Relaxed surfaces of MnW2B4 (Immm)

Miller indices refer to the conventional cell with roughly a = 3.0 Å, b = 3.1 Å, c = 13.6 Å. A slab's termination, or an adsorbate's site, needn't be the most stable one. Unless it was free, the lattice is the bulk crystal's, which may come from another functional.

A (112) slab (40 B, 10 Mn and 20 W atoms), relaxed in r2SCAN:
70
Lattice="8.3735 0 0 -3.7956 7.5516 0 0 0 24.1086" pbc="T T F"
B 5.353 0.694 7.423
B -0.731 4.47 7.423
B 2.453 3.758 7.705
B -3.632 7.534 7.705
B 7.096 0.856 7.835
W 6.101 2.833 7.773
B 1.012 4.632 7.835
W 0.016 6.608 7.773
Mn 0.631 2.342 7.949
Mn 2.919 6.117 7.949
B 1.838 0.3 8.029
B 4.127 4.075 8.029
W 3.491 1.883 8.185
W -2.594 5.659 8.185
B 7.216 2.019 9.465
B 1.132 5.795 9.465
W 5.52 0.48 9.733
B 1.847 1.453 9.684
W -0.564 4.255 9.733
B 4.136 5.229 9.684
Mn 0.026 0.011 10.036
Mn 2.315 3.787 10.036
B 0.453 2.305 10.233
W 5.19 3.303 10.186
B 2.742 6.081 10.233
W -0.895 7.078 10.186
B 3.515 1.74 10.409
B -2.569 5.516 10.409
B 0.495 3.512 11.602
B 2.784 7.287 11.602
W 7.165 1.968 11.785
B 3.538 2.934 11.786
W 1.081 5.744 11.785
B -2.547 6.709 11.786
Mn 1.688 1.473 12.054
Mn 3.977 5.249 12.054
B 8.211 0.013 12.323
W 4.583 0.978 12.323
B 2.126 3.788 12.323
W -1.501 4.754 12.323
B 5.169 3.21 12.506
B -0.915 6.986 12.506
B -0.14 1.206 13.7
B 2.149 4.982 13.7
B 2.923 0.641 13.875
W 0.474 3.419 13.922
B 5.211 4.417 13.875
W 2.763 7.195 13.922
Mn 3.349 2.935 14.072
Mn -2.735 6.711 14.072
B 1.528 1.493 14.424
W 6.228 2.467 14.375
B 3.817 5.269 14.424
W 0.144 6.243 14.375
B 4.532 0.927 14.644
B -1.552 4.703 14.644
W -0.115 1.063 15.924
W 2.173 4.839 15.924
B 1.537 2.647 16.08
B 3.826 6.422 16.08
Mn 2.745 0.605 16.16
Mn 5.034 4.38 16.16
W 5.648 0.114 16.336
B 4.652 2.091 16.273
W -0.437 3.89 16.336
B -1.432 5.866 16.273
B 3.211 2.964 16.403
B -2.873 6.74 16.403
B 6.395 2.252 16.685
B 0.311 6.028 16.685

A (015) slab (40 B, 10 Mn and 20 W atoms), relaxed in r2SCAN:
70
Lattice="6.1401 0 0 1.5372 10.4571 0 0 0 23.7615" pbc="T T F"
B 1.539 6.444 7.368
B 4.609 6.444 7.368
B 3.074 7.072 7.411
B 6.144 7.072 7.411
B 3.07 2.418 7.572
B 6.14 2.418 7.572
W 1.542 8.685 7.743
W 4.612 8.685 7.743
B 1.535 3.091 7.9
B 4.605 3.091 7.9
Mn 3.069 4.835 7.919
Mn 6.14 4.835 7.919
W 1.534 0.773 7.982
W 4.604 0.773 7.982
B 1.535 4.182 9.401
B 4.605 4.182 9.401
B 1.536 10.425 9.456
B 4.606 10.425 9.456
W 1.539 6.45 9.672
W 4.609 6.45 9.672
Mn 3.074 2.411 9.898
Mn 6.144 2.411 9.898
W 3.071 8.793 9.982
W 6.141 8.793 9.982
B 1.535 0.657 10.154
B 4.605 0.657 10.154
B 3.069 4.826 10.184
B 6.14 4.826 10.184
B 1.533 1.752 11.499
B 4.603 1.752 11.499
B 1.539 8.055 11.538
B 4.609 8.055 11.538
W 1.536 4.045 11.724
W 4.606 4.045 11.724
Mn 0 0 11.881
Mn 3.07 0 11.881
W 3.071 6.412 12.038
W 6.141 6.412 12.038
B 3.069 2.402 12.223
B 6.139 2.402 12.223
B 3.074 8.705 12.262
B 6.144 8.705 12.262
B 1.538 5.632 13.578
B 4.608 5.632 13.578
B 3.072 9.8 13.608
B 6.142 9.8 13.608
W 1.536 1.664 13.78
W 4.606 1.664 13.78
Mn 1.533 8.046 13.863
Mn 4.603 8.046 13.863
W 3.068 4.007 14.09
W 6.138 4.007 14.09
B 3.071 0.032 14.305
B 6.141 0.032 14.305
B 3.072 6.276 14.36
B 6.142 6.276 14.36
Mn 1.538 5.622 15.843
Mn 4.608 5.622 15.843
W 3.073 9.684 15.78
W 6.144 9.684 15.78
B 3.072 7.367 15.861
B 6.142 7.367 15.861
W 3.066 1.772 16.019
W 6.136 1.772 16.019
B 1.537 8.039 16.19
B 4.607 8.039 16.19
B 1.533 3.385 16.351
B 4.603 3.385 16.351
B 3.068 4.013 16.394
B 6.138 4.013 16.394

A (001) slab (32 B, 8 Mn and 16 W atoms), relaxed in r2SCAN:
56
Lattice="6.1401 0 0 0 6.3468 0 0 0 28.3651" pbc="T T F"
Mn 0.008 0 7.617
Mn 3.078 0 7.617
B 1.539 1.503 8.204
B 4.609 1.503 8.204
B 1.539 4.844 8.204
B 4.609 4.844 8.204
B 0.003 1.669 9.005
B 3.073 1.669 9.005
B 0.003 4.678 9.005
B 3.073 4.678 9.005
W 1.538 3.173 9.795
W 4.608 3.173 9.795
W 1.539 0 9.946
W 4.609 0 9.946
W 0.005 1.587 11.652
W 3.075 1.587 11.652
W 0.005 4.76 11.652
W 3.075 4.76 11.652
B 1.54 3.173 12.325
B 4.61 3.173 12.325
B 1.541 0 12.37
B 4.611 0 12.37
B 0.009 0 13.321
B 3.079 0 13.321
B 0.005 3.173 13.315
B 3.075 3.173 13.315
Mn 1.537 1.605 14.183
Mn 4.607 1.605 14.183
Mn 1.537 4.742 14.183
Mn 4.607 4.742 14.183
B 3.066 0 15.044
B 6.136 0 15.044
B -0.001 3.173 15.05
B 3.069 3.173 15.05
B 1.533 0 15.995
B 4.603 0 15.995
B 1.534 3.173 16.04
B 4.604 3.173 16.04
W 3.069 1.587 16.713
W 6.139 1.587 16.713
W 3.069 4.76 16.713
W 6.139 4.76 16.713
W 1.535 0 18.419
W 4.605 0 18.419
W 1.536 3.173 18.57
W 4.606 3.173 18.57
B 0.001 1.669 19.36
B 3.071 1.669 19.36
B 0.001 4.678 19.36
B 3.071 4.678 19.36
B 1.536 1.503 20.161
B 4.606 1.503 20.161
B 1.536 4.844 20.161
B 4.606 4.844 20.161
Mn 3.067 0 20.748
Mn 6.137 0 20.748

A (110) slab (40 B, 10 Mn and 20 W atoms), relaxed in r2SCAN with the first 28 atoms held:
70
Lattice="7.1618 0 0 -2.724 8.4002 0 0 0 24.6714" pbc="T T F"
Mn -0.044 0.139 10.681
B 5.612 1.971 10.682
B 0.099 2.508 10.68
Mn -1.406 4.339 10.681
B 4.25 6.171 10.682
B -1.263 6.708 10.68
B 5.022 0.658 11.786
B 1.349 1.791 11.783
W 3.689 2.548 11.784
W 1.319 4.101 11.784
B 3.66 4.858 11.786
B -0.013 5.991 11.783
W 2.327 6.748 11.784
W -0.043 8.301 11.784
B 0.758 0.477 12.887
Mn -0.747 2.309 12.887
B 4.909 4.141 12.888
B -0.604 4.677 12.887
Mn -2.109 6.509 12.887
B 3.547 8.341 12.888
W 4.348 0.517 13.991
W 1.978 2.071 13.991
B 4.319 2.827 13.992
B 0.645 3.96 13.989
W 2.986 4.717 13.991
W 0.616 6.271 13.991
B 2.957 7.028 13.992
B -0.717 8.161 13.989
B 4.928 0.451 7.327
B 1.55 1.671 7.327
B 3.566 4.651 7.327
B 0.188 5.871 7.327
W 3.714 2.357 7.525
W 1.414 3.932 7.522
W 2.352 6.557 7.525
W 0.052 8.132 7.522
B 0.793 0.35 8.25
B -0.57 4.551 8.25
B 4.953 4.022 8.25
B 3.591 8.222 8.25
Mn -0.678 2.112 8.429
Mn -2.04 6.312 8.429
W 4.387 0.38 9.596
W 2.024 1.93 9.596
B 4.389 2.706 9.582
B 0.66 3.819 9.577
W 3.025 4.58 9.596
W 0.662 6.13 9.596
B 3.027 6.906 9.582
B -0.702 8.02 9.577
Mn 7.076 0.259 14.956
B 0.07 2.608 15.047
Mn 5.714 4.459 14.956
B -1.292 6.808 15.047
B 5.58 2.065 15.05
B 4.218 6.265 15.05
W 2.586 0.054 16.125
W 3.674 2.733 16.12
W 1.224 4.254 16.125
W 2.312 6.933 16.12
B 4.814 0.794 16.48
B 1.435 2.018 16.479
B 3.452 4.994 16.48
B 0.073 6.218 16.479
B 6.267 0.101 17.103
B 0.666 0.611 17.109
Mn -0.793 2.452 17.08
B 4.905 4.301 17.103
B -0.696 4.811 17.109
Mn -2.155 6.652 17.08

A (110) slab (80 B, 20 Mn and 40 W atoms), relaxed in r2SCAN:
140
Lattice="8.8308 0 0 -4.4124 13.6251 0 0 0 25.775" pbc="T T F"
B 1.127 1.969 7.376
B 5.543 1.969 7.376
B -1.084 4.836 7.377
B 3.331 4.836 7.377
W 3.316 2.549 7.583
W 7.731 2.549 7.583
W 1.109 4.256 7.582
W 5.525 4.256 7.582
B 0.08 0.781 8.177
B 4.496 0.781 8.177
B 2.286 6.028 8.178
B 6.701 6.028 8.178
Mn 2.235 0.02 8.582
Mn 6.651 0.02 8.582
Mn 0.04 6.785 8.565
Mn 4.456 6.785 8.565
B -2.13 7.658 8.604
B 2.286 7.658 8.604
B 0.075 12.776 8.605
B 4.49 12.776 8.605
B 1.156 8.785 9.29
B 5.572 8.785 9.29
B -1.05 11.65 9.29
B 3.365 11.65 9.29
B 3.421 1.8 9.633
B 7.836 1.8 9.633
W 1.207 2.521 9.648
W 5.623 2.521 9.648
B 1.216 5.008 9.629
B 5.631 5.008 9.629
W -1.044 9.275 9.604
W 3.372 9.275 9.604
W -3.253 11.159 9.607
W 1.162 11.159 9.607
W -1.003 4.289 9.653
W 3.412 4.289 9.653
B 2.339 0.852 10.72
B 6.755 0.852 10.72
B 0.131 5.959 10.71
B 4.547 5.959 10.71
B 0.175 7.686 10.669
B 4.591 7.686 10.669
B -2.023 12.749 10.666
B 2.393 12.749 10.666
Mn 0.135 0.028 10.773
Mn 4.551 0.028 10.773
Mn -2.079 6.773 10.768
Mn 2.337 6.773 10.768
B -0.939 8.664 11.729
B 3.476 8.664 11.729
W 1.284 9.316 11.743
W 5.7 9.316 11.743
W -0.921 11.12 11.748
W 3.495 11.12 11.748
B -3.14 11.772 11.729
B 1.275 11.772 11.729
W 3.486 2.52 11.816
W 7.901 2.52 11.816
W 1.276 4.293 11.819
W 5.692 4.293 11.819
B 1.287 1.84 11.851
B 5.702 1.84 11.851
B -0.916 4.971 11.852
B 3.5 4.971 11.852
B 0.203 0.867 12.915
B 4.619 0.867 12.915
B 2.417 5.944 12.911
B 6.833 5.944 12.911
Mn 0.221 6.811 12.887
Mn 4.636 6.811 12.887
B -1.976 7.678 12.864
B 2.44 7.678 12.864
B 0.238 12.755 12.86
B 4.654 12.755 12.86
Mn -1.985 13.624 12.887
Mn 2.43 13.624 12.887
B 1.357 8.651 13.923
B 5.773 8.651 13.923
B -0.845 11.782 13.924
B 3.57 11.782 13.924
B 3.582 1.85 14.046
B 7.997 1.85 14.046
W 1.362 2.502 14.027
W 5.778 2.502 14.027
W -0.843 4.306 14.032
W 3.573 4.306 14.032
B 1.381 4.958 14.046
B 5.796 4.958 14.046
W -0.835 9.329 13.956
W 3.581 9.329 13.956
W -3.044 11.102 13.959
W 1.371 11.102 13.959
Mn -1.895 6.849 15.007
Mn 2.52 6.849 15.007
Mn -4.109 13.594 15.002
Mn 0.306 13.594 15.002
B 2.464 0.873 15.109
B 6.88 0.873 15.109
B 0.266 5.936 15.106
B 4.682 5.936 15.106
B 0.31 7.663 15.065
B 4.726 7.663 15.065
B -1.898 12.771 15.055
B 2.518 12.771 15.055
B -0.774 8.614 16.146
B 3.641 8.614 16.146
W -2.971 9.333 16.122
W 1.445 9.333 16.122
W -0.766 11.101 16.127
W 3.65 11.101 16.127
B -2.979 11.822 16.142
B 1.436 11.822 16.142
W -0.72 2.463 16.168
W 3.695 2.463 16.168
W 1.485 4.347 16.171
W 5.901 4.347 16.171
B 1.492 1.972 16.485
B 5.907 1.972 16.485
B -0.715 4.837 16.485
B 3.7 4.837 16.485
B 0.367 0.846 17.17
B 4.782 0.846 17.17
B -1.844 5.964 17.171
B 2.571 5.964 17.171
Mn 0.401 6.837 17.21
Mn 4.817 6.837 17.21
Mn -1.794 13.602 17.193
Mn 2.622 13.602 17.193
B -1.844 7.594 17.597
B 2.571 7.594 17.597
B -4.054 12.841 17.598
B 0.361 12.841 17.598
W -0.668 9.367 18.193
W 3.748 9.367 18.193
W -2.874 11.073 18.192
W 1.541 11.073 18.192
B 1.526 8.786 18.398
B 5.941 8.786 18.398
B -0.686 11.653 18.399
B 3.73 11.653 18.399
